Relaxed crystal structures

Ba10(O2)(PO4)6 (P-3), relaxed in r2SCAN:
{"group": "P-3", "cell": {"a": 10.167, "c": 7.702}, "sites": [["Ba", "2d", "1/3", "2/3", -0.0152], ["Ba", "2d", "1/3", "2/3", 0.486], ["Ba", "6g", 0.236, 0.9825, 0.2383], ["P", "6g", 0.3995, 0.3692, 0.2518], ["O", "6g", 0.3357, 0.4785, 0.2395], ["O", "6g", 0.5738, 0.4605, 0.276], ["O", "6g", 0.366, 0.2751, 0.083], ["O", "6g", 0.3233, 0.2572, 0.4043], ["O", "2c", 0, 0, 0.0974]]}

Ba10(O2)(PO4)6 (P-1), relaxed in r2SCAN:
{"group": "P-1", "cell": {"a": 10.187, "b": 10.084, "c": 7.731, "alpha": 89.59, "beta": 89.23, "gamma": 119.86}, "sites": [["Ba", "2i", 0.3238, 0.6624, 0.9817], ["Ba", "2i", 0.3501, 0.652, 0.4832], ["Ba", "2i", 0.2496, 0.9841, 0.2501], ["Ba", "2i", 0.0137, 0.26, 0.2471], ["Ba", "2i", 0.7696, 0.7874, 0.2037], ["P", "2i", 0.4055, 0.3719, 0.2446], ["P", "2i", 0.6319, 0.0261, 0.2507], ["P", "2i", 0.9752, 0.6045, 0.2575], ["O", "2i", 0.3224, 0.4636, 0.222], ["O", "2i", 0.5133, 0.8554, 0.2326], ["O", "2i", 0.1455, 0.6554, 0.2544], ["O", "2i", 0.5776, 0.4817, 0.2631], ["O", "2i", 0.5519, 0.119, 0.2883], ["O", "2i", 0.8802, 0.4298, 0.2909], ["O", "2i", 0.3835, 0.2721, 0.0848], ["O", "2i", 0.7265, 0.0892, 0.0806], ["O", "2i", 0.9273, 0.6393, 0.0812], ["O", "2i", 0.3413, 0.2655, 0.4056], ["O", "2i", 0.7437, 0.0451, 0.3947], ["O", "2i", 0.9418, 0.693, 0.3977], ["O", "2i", 0.0389, 0.0352, 0.082]]}

Ba10(O2)(PO4)6 (P-1), relaxed in PBE0:
{"group": "P-1", "cell": {"a": 10.205, "b": 10.113, "c": 7.722, "alpha": 89.56, "beta": 89.44, "gamma": 119.92}, "sites": [["Ba", "2i", 0.326, 0.6622, 0.9819], ["Ba", "2i", 0.3506, 0.6575, 0.4836], ["Ba", "2i", 0.2484, 0.9861, 0.2492], ["Ba", "2i", 0.0123, 0.2605, 0.2466], ["Ba", "2i", 0.7696, 0.7853, 0.2036], ["P", "2i", 0.4057, 0.3721, 0.248], ["P", "2i", 0.6329, 0.0263, 0.2489], ["P", "2i", 0.9759, 0.6063, 0.2557], ["O", "2i", 0.3235, 0.4644, 0.2297], ["O", "2i", 0.5178, 0.8553, 0.2311], ["O", "2i", 0.1458, 0.6574, 0.2495], ["O", "2i", 0.5777, 0.4797, 0.2659], ["O", "2i", 0.55, 0.1157, 0.2857], ["O", "2i", 0.8818, 0.4328, 0.2921], ["O", "2i", 0.3818, 0.2746, 0.0859], ["O", "2i", 0.7266, 0.091, 0.0796], ["O", "2i", 0.924, 0.6373, 0.08], ["O", "2i", 0.3427, 0.2638, 0.4065], ["O", "2i", 0.7449, 0.0483, 0.3936], ["O", "2i", 0.9461, 0.6975, 0.3943], ["O", "2i", 0.0351, 0.0329, 0.0831]]}

Ba2(O2)(OH)2 (C2/m), relaxed in r2SCAN:
{"group": "C2/m", "cell": {"a": 7.088, "b": 5.199, "c": 6.72, "beta": 94.46}, "sites": [["Ba", "4i", 0.2936, 0, 0.2546], ["O", "4i", 0.6704, 0, 0.3478], ["O", "4i", 0.9374, 0, 0.0849], ["H", "4i", 0.7496, 0, 0.2367]]}

Ba2(O2)(OH)2 (P21/c), relaxed in r2SCAN:
{"group": "P2_1/a", "cell": {"a": 6.374, "b": 5.435, "c": 6.644, "beta": 87.88}, "sites": [["Ba", "4e", 0.2966, -0.0047, 0.2551], ["O", "4e", 0.7207, -0.0031, 0.3476], ["O", "4e", 0.9899, 0.1368, 0.0107], ["H", "4e", 0.8048, 0.0162, 0.2236]]}

Ba10(AsO4)6(O2) (P-3), relaxed in r2SCAN:
{"group": "P-3", "cell": {"a": 10.439, "c": 7.797}, "sites": [["Ba", "2d", "1/3", "2/3", 0.0152], ["Ba", "2d", "1/3", "2/3", 0.5161], ["Ba", "6g", 0.0153, 0.2494, 0.7618], ["As", "6g", 0.0295, 0.3989, 0.2534], ["O", "2c", 0, 0, 0.0966], ["O", "6g", 0.0698, 0.3155, 0.414], ["O", "6g", 0.0995, 0.3694, 0.071], ["O", "6g", 0.1163, 0.5848, 0.2817], ["O", "6g", 0.1557, 0.6739, 0.7605]]}

Ba4Al6O12(O2) (I-42m), relaxed in r2SCAN:
{"group": "I-42m", "cell": {"a": 9.44, "c": 9.456}, "sites": [["Ba", "8i", 0.1794, 0.1794, 0.3191], ["Al", "4d", 0, 0.5, 0.25], ["Al", "8f", 0.2501, 0, 0], ["O", "4e", 0, 0, 0.4215], ["O", "8i", 0.1537, 0.1537, 0.0377], ["O", "16j", 0.0373, 0.347, 0.8471]]}

Ba4Al6O12(O2) (Fmm2), relaxed in r2SCAN:
{"group": "Fmm2", "cell": {"a": 13.26, "b": 13.38, "c": 9.401}, "sites": [["Ba", "8d", 0.1692, 0, 0.173], ["Ba", "8c", 0, 0.1828, 0.8204], ["Al", "8b", 0.25, 0.25, 0.2517], ["Al", "16e", 0.3732, 0.1231, 0.0014], ["O", "8d", 0.1596, 0, 0.4591], ["O", "8c", 0, 0.1456, 0.5407], ["O", "16e", 0.3065, 0.1533, 0.1556], ["O", "16e", 0.1532, 0.3062, 0.8495], ["O", "8c", 0, 0.0558, 0.0341]]}

Ba4Al6O12(O2) (R3m), relaxed in r2SCAN:
{"group": "R3m", "cell": {"a": 13.251, "c": 8.141}, "sites": [["Ba", "3a", 0, 0, 0.354], ["Ba", "9b", 0.1139, 0.2278, 0.8825], ["Al", "18c", 0.2521, -0.0005, 0.4954], ["O", "9b", 0.1038, 0.2076, 0.4922], ["O", "9b", 0.2023, 0.4046, 0.105], ["O", "18c", 0.6895, 0.697, 0.6911], ["O", "3a", 0, 0, 0.033], ["O", "3a", 0, 0, 0.8498]]}

Ba4Al6O12(O2) (Cmc21), relaxed in r2SCAN:
{"group": "Cmc2_1", "cell": {"a": 13.252, "b": 13.296, "c": 9.382}, "sites": [["Ba", "8b", 0.1706, 0.2546, 0.172], ["Ba", "4a", 0, 0.4269, 0.8289], ["Ba", "4a", 0, 0.0767, 0.8233], ["Al", "8b", 0.2508, 0.5014, 0.2518], ["Al", "8b", 0.3742, 0.3741, -0.0003], ["Al", "8b", 0.3734, 0.1266, 0.0026], ["O", "8b", 0.1586, 0.2496, 0.4565], ["O", "4a", 0, 0.3952, 0.5426], ["O", "4a", 0, 0.1031, 0.5452], ["O", "8b", 0.3047, 0.4038, 0.1524], ["O", "8b", 0.3051, 0.0996, 0.1573], ["O", "8b", 0.1549, 0.5538, 0.8527], ["O", "8b", 0.1487, 0.9457, 0.8469], ["O", "4a", 0, 0.234, 0.984], ["O", "4a", 0, 0.3269, 0.0724]]}

Ba4Al6O12(O2) (Cmc21), relaxed in r2SCAN:
{"group": "Cmc2_1", "cell": {"a": 13.015, "b": 23.117, "c": 5.494}, "sites": [["Ba", "4a", 0, 0.1462, 0], ["Ba", "4a", 0, 0.3484, 0.2619], ["Ba", "8b", 0.1723, 0.0633, 0.5377], ["Al", "8b", 0.1299, 0.2068, 0.481], ["Al", "8b", 0.1315, 0.4639, 0.4851], ["Al", "8b", 0.2409, 0.3314, 0.4817], ["O", "4a", 0, 0.1854, 0.4517], ["O", "4a", 0, 0.4526, 0.4695], ["O", "8b", 0.0579, 0.04, 0.9457], ["O", "8b", 0.1403, 0.2815, 0.4561], ["O", "8b", 0.1648, 0.177, 0.7587], ["O", "8b", 0.1821, 0.4878, 0.7645], ["O", "8b", 0.1825, 0.397, 0.3985], ["O", "8b", 0.1926, 0.1647, 0.258]]}
